Relaxed structures from a DFT study of these cases:
- Si in place of one Ti atom 1.0 Å below the Si-terminated C49-TiSi2(021) surface; axes a < c < b
- Si in place of one Ti atom 1.3 Å below the Si-terminated C49-TiSi2(021) surface; axes a < c < b
- Si in place of one Ti atom 4.2 Å below the Si-terminated C49-TiSi2(021) surface; axes a < c < b

They can include metastable forms, forms that only their symmetry keeps from distorting, and reference structures, such as a clean host or a free molecule. Many lattices were held, and may come from another functional. Learned potentials proposed many of the starting structures, and made any amorphous part.

A slab (49 Si and 23 Ti atoms), relaxed in rev-vdW-DF2 with the first 24 atoms held:
72
Lattice="9.3262 0 0 -3.2944 8.7249 0 0 0 25.3" pbc="T T F"
Si 5.663 0.383 5.5
Si 7.674 3.291 5.5
Si 0.358 6.2 5.5
Si 3.088 2.163 5.871
Si 5.099 5.072 5.871
Si -2.217 7.98 5.871
Ti 8.273 0.728 6.526
Ti 0.958 3.636 6.526
Ti 2.968 6.545 6.526
Ti 5.544 2.615 6.798
Ti -1.771 5.523 6.798
Ti 0.239 8.431 6.798
Si 1.403 1.179 7.454
Si 3.414 4.087 7.454
Si 5.425 6.996 7.454
Si 6.144 0.051 7.824
Si 8.154 2.959 7.824
Si 0.839 5.868 7.824
Si 4.296 1.328 8.66
Si 6.307 4.237 8.66
Si -1.009 7.145 8.66
Si 9.037 0.2 9.031
Si 1.721 3.109 9.031
Si 3.732 6.017 9.031
Ti 6.914 1.67 9.694
Ti -0.408 4.58 9.704
Ti 1.606 7.483 9.694
Ti 2.181 0.649 10.007
Ti 4.184 3.547 10.006
Ti 6.196 6.462 10.01
Si 0.044 2.121 10.633
Si 2.053 5.026 10.633
Si 4.059 7.94 10.623
Si 4.787 0.989 10.998
Si 6.787 3.895 10.995
Si -0.519 6.816 10.995
Si 2.947 2.261 11.854
Si 4.954 5.153 11.851
Si -2.344 8.087 11.852
Si 7.673 1.15 12.217
Si 0.351 4.055 12.23
Si 2.362 6.957 12.217
Ti 5.55 2.582 12.881
Ti -1.769 5.521 12.856
Ti 0.271 8.437 12.882
Ti 0.817 1.6 13.14
Ti 2.813 4.487 13.14
Ti 4.847 7.395 13.072
Si 8.003 3.051 13.835
Si 0.7 5.977 13.835
Si 6.059 0.11 13.902
Si 3.429 1.928 14.197
Si 5.458 4.82 14.179
Si -1.853 7.731 14.18
Si 8.837 0.226 14.969
Si 1.579 3.206 15.007
Si 3.636 6.195 14.969
Si 6.218 2.221 15.472
Si -1.029 5.01 15.494
Si 0.849 7.941 15.472
Ti 6.157 6.489 15.937
Ti 2.062 0.678 15.975
Ti 4.115 3.649 15.975
Ti -0.559 2.496 16.287
Ti 1.488 5.457 16.287
Si 6.218 0.007 16.639
Si 4.318 1.315 17.13
Si 6.67 3.997 17.06
Si -0.654 6.89 17.06
Si 1.835 3.03 17.337
Si 3.871 6.463 17.294
Si 5.379 8.637 17.294

A slab (49 Si and 23 Ti atoms), relaxed in rev-vdW-DF2 with the first 24 atoms held:
72
Lattice="9.3262 0 0 -3.2944 8.7249 0 0 0 25.3" pbc="T T F"
Si 5.663 0.383 5.5
Si 7.674 3.291 5.5
Si 0.358 6.2 5.5
Si 3.088 2.163 5.871
Si 5.099 5.072 5.871
Si -2.217 7.98 5.871
Ti 8.273 0.728 6.526
Ti 0.958 3.636 6.526
Ti 2.968 6.545 6.526
Ti 5.544 2.615 6.798
Ti -1.771 5.523 6.798
Ti 0.239 8.431 6.798
Si 1.403 1.179 7.454
Si 3.414 4.087 7.454
Si 5.425 6.996 7.454
Si 6.144 0.051 7.824
Si 8.154 2.959 7.824
Si 0.839 5.868 7.824
Si 4.296 1.328 8.66
Si 6.307 4.237 8.66
Si -1.009 7.145 8.66
Si 9.037 0.2 9.031
Si 1.721 3.109 9.031
Si 3.732 6.017 9.031
Ti 6.911 1.673 9.7
Ti -0.404 4.579 9.707
Ti 1.605 7.483 9.695
Ti 2.173 0.646 10.012
Ti 4.184 3.551 10.009
Ti 6.195 6.468 10.009
Si 0.045 2.121 10.63
Si 2.06 5.026 10.627
Si 4.059 7.938 10.623
Si 4.78 0.985 10.999
Si 6.791 3.91 10.994
Si -0.526 6.813 10.997
Si 2.936 2.265 11.852
Si 4.954 5.172 11.852
Si -2.347 8.076 11.876
Si 7.674 1.151 12.207
Si 0.361 4.064 12.221
Si 2.353 6.957 12.205
Ti 5.546 2.605 12.848
Ti -1.784 5.538 12.871
Ti 0.253 8.422 12.875
Ti 2.823 4.508 13.15
Ti 4.832 7.404 13.106
Ti 0.808 1.582 13.154
Si 6.037 0.113 13.848
Si 8.019 3.095 13.782
Si 0.676 5.963 13.821
Si 3.435 1.895 14.177
Si 5.411 4.865 14.184
Si -1.883 7.759 14.232
Si 8.766 0.243 15.022
Si 1.612 3.179 14.994
Si 3.584 6.253 15.023
Si 6.284 2.159 15.329
Si -1.068 5.032 15.541
Si 1.035 7.892 15.466
Ti 4.134 3.585 15.941
Ti 6.081 6.524 16.048
Ti 2.144 0.674 16.061
Ti -0.517 2.537 16.186
Ti 1.483 5.409 16.289
Si 4.678 1.169 16.904
Si 6.556 3.94 17.003
Si -0.57 6.909 17.039
Si 1.844 3.04 17.327
Si 3.789 6.095 17.319
Si 9.048 0.06 17.362
Si 6.96 1.414 17.621

A slab (49 Si and 23 Ti atoms), relaxed in rev-vdW-DF2 with the first 24 atoms held:
72
Lattice="9.3262 0 0 -3.2944 8.7249 0 0 0 25.3" pbc="T T F"
Si 5.663 0.383 5.5
Si 7.674 3.291 5.5
Si 0.358 6.2 5.5
Si 3.088 2.163 5.871
Si 5.099 5.072 5.871
Si -2.217 7.98 5.871
Ti 8.273 0.728 6.526
Ti 0.958 3.636 6.526
Ti 2.968 6.545 6.526
Ti 5.544 2.615 6.798
Ti -1.771 5.523 6.798
Ti 0.239 8.431 6.798
Si 1.403 1.179 7.454
Si 3.414 4.087 7.454
Si 5.425 6.996 7.454
Si 6.144 0.051 7.824
Si 8.154 2.959 7.824
Si 0.839 5.868 7.824
Si 4.296 1.328 8.66
Si 6.307 4.237 8.66
Si -1.009 7.145 8.66
Si 9.037 0.2 9.031
Si 1.721 3.109 9.031
Si 3.732 6.017 9.031
Ti 6.91 1.665 9.698
Ti -0.404 4.579 9.693
Ti 1.61 7.489 9.698
Ti 2.171 0.641 10.001
Ti 4.188 3.559 10.001
Ti 6.196 6.463 10.026
Si 0.047 2.108 10.628
Si 2.065 5.028 10.628
Si 4.078 7.926 10.641
Si 4.78 0.994 10.99
Si 6.784 3.899 10.98
Si -0.524 6.819 10.981
Si 2.939 2.267 11.837
Si 4.992 5.139 11.939
Si -2.317 8.058 11.939
Si 7.674 1.142 12.223
Si 0.358 4.053 12.197
Si 2.368 6.958 12.223
Ti 5.539 2.62 12.838
Ti -1.766 5.52 12.822
Ti 0.232 8.435 12.84
Ti 0.807 1.611 13.121
Ti 2.802 4.495 13.12
Ti 4.844 7.398 13.177
Si 6.002 0.143 13.807
Si 8.001 3.06 13.779
Si 0.688 5.975 13.788
Si 3.458 1.911 14.157
Si 5.632 4.845 14.358
Si -1.816 7.564 14.359
Si 1.595 3.2 14.972
Si 3.695 6.033 15.05
Si 9.009 0.228 15.058
Si 6.283 2.068 15.413
Si -1.117 5.066 15.386
Si 1.002 7.929 15.426
Ti 2.174 0.737 15.966
Ti 4.107 3.528 15.968
Ti -0.579 2.582 16.233
Ti 1.407 5.449 16.243
Ti 3.538 8.301 16.252
Si 6.571 3.972 16.946
Si -0.722 6.966 16.947
Si 4.706 1.045 16.995
Si 1.789 3.066 17.297
Si -0.117 0.327 17.44
Si 3.742 5.821 17.424
Si 5.965 6.689 17.545

A slab (49 Si and 23 Ti atoms), relaxed in rev-vdW-DF2 with the first 24 atoms held:
72
Lattice="9.3262 0 0 -3.2944 8.7249 0 0 0 25.3" pbc="T T F"
Si 5.663 0.383 5.5
Si 7.674 3.291 5.5
Si 0.358 6.2 5.5
Si 3.088 2.163 5.871
Si 5.099 5.072 5.871
Si -2.217 7.98 5.871
Ti 8.273 0.728 6.526
Ti 0.958 3.636 6.526
Ti 2.968 6.545 6.526
Ti 5.544 2.615 6.798
Ti -1.771 5.523 6.798
Ti 0.239 8.431 6.798
Si 1.403 1.179 7.454
Si 3.414 4.087 7.454
Si 5.425 6.996 7.454
Si 6.144 0.051 7.824
Si 8.154 2.959 7.824
Si 0.839 5.868 7.824
Si 4.296 1.328 8.66
Si 6.307 4.237 8.66
Si -1.009 7.145 8.66
Si 9.037 0.2 9.031
Si 1.721 3.109 9.031
Si 3.732 6.017 9.031
Ti 6.923 1.655 9.714
Ti -0.417 4.587 9.701
Ti 1.623 7.481 9.714
Ti 2.173 0.637 10.017
Ti 4.193 3.559 10.017
Ti 6.2 6.459 9.988
Si 0.055 2.123 10.629
Si 2.054 5.015 10.629
Si 4.12 7.897 10.663
Si 4.773 0.999 10.981
Si 6.737 3.928 10.988
Si -0.568 6.852 10.988
Si 2.96 2.253 11.864
Si 4.962 5.325 11.942
Si -2.502 8.02 11.94
Si 7.678 1.188 12.223
Si 0.342 4.062 12.218
Si 2.325 6.939 12.222
Ti 5.551 2.615 12.85
Ti -1.753 5.511 12.846
Ti 0.24 8.425 12.85
Ti 0.839 1.605 13.133
Ti 2.816 4.466 13.133
Si 4.504 7.628 13.516
Si 8.01 3.06 13.83
Si 0.693 5.968 13.831
Si 5.853 0.251 13.855
Si 3.48 1.893 14.22
Si 5.572 4.759 14.253
Si -1.759 7.649 14.252
Si 9.044 0.272 15.047
Si 1.637 3.167 15.025
Si 3.668 5.982 15.051
Si 6.306 2.123 15.509
Si -1.016 5.001 15.474
Si 0.968 7.893 15.51
Ti 2.144 0.682 16.045
Ti 4.141 3.569 16.046
Ti 6.175 6.477 16.097
Ti 3.505 8.322 16.205
Ti -0.527 2.523 16.287
Ti 1.475 5.419 16.287
Si 4.709 1.043 17.031
Si 6.724 3.996 17.056
Si -0.637 6.84 17.056
Si 1.837 3.028 17.345
Si 9.148 0.131 17.366
Si 3.836 5.937 17.368

A slab (49 Si and 23 Ti atoms), relaxed in rev-vdW-DF2 with the first 24 atoms held:
72
Lattice="9.3262 0 0 -3.2944 8.7249 0 0 0 25.3" pbc="T T F"
Si 5.663 0.383 5.5
Si 7.674 3.291 5.5
Si 0.358 6.2 5.5
Si 3.088 2.163 5.871
Si 5.099 5.072 5.871
Si -2.217 7.98 5.871
Ti 8.273 0.728 6.526
Ti 0.958 3.636 6.526
Ti 2.968 6.545 6.526
Ti 5.544 2.615 6.798
Ti -1.771 5.523 6.798
Ti 0.239 8.431 6.798
Si 1.403 1.179 7.454
Si 3.414 4.087 7.454
Si 5.425 6.996 7.454
Si 6.144 0.051 7.824
Si 8.154 2.959 7.824
Si 0.839 5.868 7.824
Si 4.296 1.328 8.66
Si 6.307 4.237 8.66
Si -1.009 7.145 8.66
Si 9.037 0.2 9.031
Si 1.721 3.109 9.031
Si 3.732 6.017 9.031
Ti 6.886 1.683 9.686
Ti -0.426 4.596 9.686
Ti 1.608 7.485 9.673
Ti 2.176 0.645 9.991
Ti 4.172 3.56 9.997
Ti 6.185 6.472 9.997
Si 0.038 2.123 10.621
Si 2.046 5.031 10.61
Si 4.058 7.942 10.61
Si 4.738 0.901 11.049
Si 6.763 3.922 10.976
Si -0.453 6.882 11.049
Si 4.915 5.199 11.831
Si 2.958 2.217 11.877
Si -2.313 8.083 11.877
Si 7.661 1.154 12.19
Si 0.343 4.058 12.19
Si 2.246 7.044 12.207
Ti 5.516 2.626 12.829
Ti -1.792 5.545 12.829
Ti 0.796 1.598 13.143
Ti 2.796 4.524 13.112
Ti 4.798 7.42 13.111
Si 5.943 0.197 13.758
Si 7.999 3.067 13.774
Si 0.631 6.003 13.757
Si 3.463 1.79 14.168
Si 5.444 4.833 14.166
Si -1.736 7.761 14.168
Si 8.938 0.234 14.985
Si 1.655 3.189 14.985
Si 3.593 6.113 14.992
Si 0.874 7.992 15.246
Si 6.304 2.138 15.426
Si -1.057 4.981 15.427
Ti 2.099 0.698 16.028
Ti 4.12 3.63 15.987
Ti 6.102 6.497 15.987
Ti -0.536 2.519 16.24
Ti 1.43 5.505 16.209
Ti 3.397 8.351 16.209
Si 4.588 1.267 16.936
Si -0.848 6.893 16.937
Si 6.686 3.974 17.006
Si 9.062 0.129 17.309
Si 1.796 3.11 17.308
Si 3.871 5.922 17.321
Si 1.201 7.766 17.758
